Relaxed surfaces of AgSbTeO6 (P-31c)

Miller indices refer to the conventional cell with roughly a = 5.3 Å, c = 10.6 Å. A slab's termination, or an adsorbate's site, needn't be the most stable one. Unless it was free, the lattice is the bulk crystal's, which may come from another functional.

A (10-10) slab with H added as an adsorbate (4 Ag, 1 H, 24 O, 4 Sb and 4 Te atoms, net moment 1 μB), relaxed in r2SCAN with the first 9 atoms held:
37
Lattice="5.2498 0 0 0 10.4001 0 0 0 23.5671" pbc="T T F"
Ag 5.035 10.386 5.566
O 5.194 8.256 5.719
O 4.923 2.068 5.79
Te 5.021 7.911 7.496
Sb 5.091 2.397 7.605
O 1.315 6.766 7.627
O 3.409 8.96 7.707
O 3.475 3.555 7.819
O 1.537 1.362 7.868
O 4.022 6.647 8.537
O 0.908 3.642 8.751
O 0.725 8.945 8.81
O 4.059 1.327 8.912
Sb 2.392 7.785 8.928
Te 2.482 2.494 9.091
Ag 5.078 4.948 10.364
O 1.767 6.654 10.439
O 1.658 1.504 10.541
O 3.104 8.781 10.532
O 3.216 3.461 10.597
Ag 5.016 10.381 10.65
O 4.086 6.45 11.981
Te 2.498 7.621 11.963
O 3.927 1.059 12.222
Sb 2.44 2.38 12.18
O 0.889 8.676 12.342
O 1.107 3.814 12.381
H 1.529 4.666 12.6
O 1.594 6.386 13.132
O 1.229 1.244 13.238
O 3.504 8.56 13.297
Sb 5.098 7.357 13.412
O 3.633 3.03 13.669
Te 4.804 1.492 14.143
Ag 5.079 4.617 15.108
O 4.824 6.698 15.119
O 0.28 2.674 15.412

A (10-10) slab with H added as an adsorbate (4 Ag, 1 H, 24 O, 4 Sb and 4 Te atoms, net moment 1 μB), relaxed in r2SCAN with the first 9 atoms held:
37
Lattice="5.2498 0 0 0 10.4001 0 0 0 23.5671" pbc="T T F"
Ag 5.035 10.386 5.566
O 5.194 8.256 5.719
O 4.923 2.068 5.79
Te 5.021 7.911 7.496
Sb 5.091 2.397 7.605
O 1.315 6.766 7.627
O 3.409 8.96 7.707
O 3.475 3.555 7.819
O 1.537 1.362 7.868
O 4.018 6.637 8.507
O 0.882 3.594 8.843
O 0.729 8.942 8.807
O 4.083 1.34 8.926
Sb 2.399 7.766 8.93
Te 2.485 2.485 9.084
O 1.762 6.628 10.431
O 1.858 1.344 10.542
O 3.11 8.748 10.524
O 3.13 3.516 10.605
Ag 5.047 10.354 10.604
Ag 5.246 4.849 10.724
Te 2.46 7.611 11.963
Sb 2.611 2.297 12.126
O 4.059 6.473 12.074
O 4.289 1.273 12.228
O 0.862 8.729 12.254
O 0.884 3.291 12.481
O 1.499 6.434 13.129
O 3.434 8.631 13.265
Sb 5.069 7.511 13.428
O 1.764 1.125 13.482
O 3.513 3.53 13.463
Te 0.182 2.157 13.896
H 2.874 3.708 14.181
O 0.976 3.228 15.242
O 4.991 7.176 15.251
Ag 0.376 5.186 15.393

A (10-10) slab with H added as an adsorbate (4 Ag, 1 H, 24 O, 4 Sb and 4 Te atoms, net moment 1 μB), relaxed in r2SCAN with the first 9 atoms held:
37
Lattice="5.2498 0 0 0 10.4001 0 0 0 23.5671" pbc="T T F"
Ag 5.035 10.386 5.566
O 5.194 8.256 5.719
O 4.923 2.068 5.79
Te 5.021 7.911 7.496
Sb 5.091 2.397 7.605
O 1.315 6.766 7.627
O 3.409 8.96 7.707
O 3.475 3.555 7.819
O 1.537 1.362 7.868
O 4.023 6.634 8.507
O 0.734 8.942 8.805
O 4.078 1.326 8.906
O 0.876 3.589 8.862
Sb 2.404 7.751 8.925
Te 2.484 2.495 9.096
O 1.733 6.625 10.431
O 3.085 8.75 10.509
Ag 5.115 10.359 10.473
O 1.89 1.363 10.559
O 3.173 3.528 10.59
Ag 0.07 4.713 10.962
Te 2.402 7.633 11.947
O 4.444 1.199 12.026
Sb 2.794 2.258 12.136
O 4.007 6.534 12.131
O 0.816 8.797 12.2
O 1.154 3.226 12.658
O 1.42 6.514 13.137
O 3.345 8.73 13.226
O 3.83 3.39 13.396
Sb 5.016 7.639 13.431
H 2.548 0.097 13.466
O 2.182 0.997 13.532
Te 0.073 2.332 14.007
O 5 7.47 15.271
O 0.535 3.394 15.44
Ag 0.17 5.401 15.458

A (10-10) slab with H added as an adsorbate (4 Ag, 1 H, 24 O, 4 Sb and 4 Te atoms, net moment 1 μB), relaxed in r2SCAN with the first 9 atoms held:
37
Lattice="5.2498 0 0 0 10.4001 0 0 0 23.5671" pbc="T T F"
Ag 5.035 10.386 5.566
O 5.194 8.256 5.719
O 4.923 2.068 5.79
Te 5.021 7.911 7.496
Sb 5.091 2.397 7.605
O 1.315 6.766 7.627
O 3.409 8.96 7.707
O 3.475 3.555 7.819
O 1.537 1.362 7.868
O 4.021 6.644 8.532
O 0.882 3.612 8.819
O 0.736 8.952 8.782
O 4.079 1.359 8.943
Sb 2.394 7.773 8.929
Te 2.48 2.5 9.089
O 1.735 6.652 10.442
O 3.083 8.771 10.513
O 1.83 1.411 10.561
O 3.115 3.568 10.605
Ag 5.16 4.958 10.606
Ag 5.073 10.346 10.575
Te 2.417 7.665 11.965
O 4.01 6.526 12.11
O 4.224 1.283 12.214
Sb 2.546 2.399 12.151
O 0.818 8.789 12.217
O 0.837 3.419 12.465
O 1.45 6.526 13.163
O 3.385 8.721 13.24
O 1.62 1.204 13.427
Sb 5.023 7.61 13.428
O 3.558 3.402 13.564
Te 5.195 2.226 13.702
H 1.786 3.303 15.044
O 0.839 3.322 15.274
O 4.939 7.349 15.263
Ag 0.283 5.348 15.422

A (10-10) slab (4 Ag, 24 O, 4 Sb and 4 Te atoms), relaxed in r2SCAN with the first 9 atoms held:
36
Lattice="5.2498 0 0 0 10.4001 0 0 0 23.5671" pbc="T T F"
Ag 5.035 10.386 5.566
O 5.194 8.256 5.719
O 4.923 2.068 5.79
Te 5.021 7.911 7.496
Sb 5.091 2.397 7.605
O 1.315 6.766 7.627
O 3.409 8.96 7.707
O 3.475 3.555 7.819
O 1.537 1.362 7.868
O 4.014 6.653 8.546
O 0.885 3.627 8.781
O 0.731 8.963 8.767
Sb 2.383 7.802 8.94
O 4.078 1.377 8.979
Te 2.478 2.507 9.075
Ag 5.042 5.158 10.331
O 1.76 6.689 10.464
O 3.09 8.817 10.513
O 1.77 1.49 10.598
O 3.099 3.619 10.55
Ag 5.042 10.357 10.733
Te 2.469 7.706 11.988
Sb 2.393 2.603 12.123
O 4.068 6.575 12.086
O 0.74 3.764 12.296
O 0.877 8.826 12.283
O 4.023 1.453 12.516
O 1.527 6.561 13.195
O 3.466 8.755 13.242
O 1.325 1.566 13.434
O 3.42 3.76 13.356
Sb 5.081 7.598 13.459
Te 5.031 2.71 13.567
O 5.202 3.059 15.345
O 4.917 7.268 15.274
Ag 5.047 5.189 15.505
